Relaxed crystal structures

La4Mg3Sn (R-3m), relaxed in r2SCAN:
{"group": "R-3m", "cell": {"a": 5.602, "c": 27.554}, "sites": [["La", "6c", 0, 0, 0.1266], ["La", "6c", 0, 0, 0.377], ["Mg", "3a", 0, 0, 0], ["Mg", "6c", 0, 0, 0.2554], ["Sn", "3b", 0, 0, 0.5]]}

MgRuSn4 (I4/mcm), relaxed in PBEsol:
{"group": "I4/mcm", "cell": {"a": 6.735, "c": 11.254}, "sites": [["Mg", "4c", 0, 0, 0], ["Ru", "4a", 0, 0, 0.25], ["Sn", "16l", 0.155, 0.655, 0.1398]]}

Mg2Ni2Sn (Immm), relaxed in r2SCAN:
{"group": "Immm", "cell": {"a": 4.127, "b": 5.204, "c": 7.688}, "sites": [["Mg", "4i", 0, 0, 0.3046], ["Ni", "4g", 0, 0.2727, 0], ["Sn", "2b", 0, 0.5, 0.5]]}

Mg2Ni2Sn (P4/mbm), relaxed in r2SCAN:
{"group": "P4/mbm", "cell": {"a": 6.427, "c": 4.003}, "sites": [["Mg", "4h", 0.1635, 0.6635, 0.5], ["Ni", "4g", 0.369, 0.869, 0], ["Sn", "2a", 0, 0, 0]]}

MgAg3Sn (Cmcm), relaxed in r2SCAN:
{"group": "Cmcm", "cell": {"a": 3.115, "b": 26.04, "c": 4.718}, "sites": [["Sn", "4c", 0, 0.0692, 0.25], ["Ag", "4c", 0, 0.2671, 0.25], ["Ag", "4c", 0, 0.4648, 0.25], ["Mg", "4c", 0, 0.6738, 0.25], ["Ag", "4c", 0, 0.8622, 0.25]]}
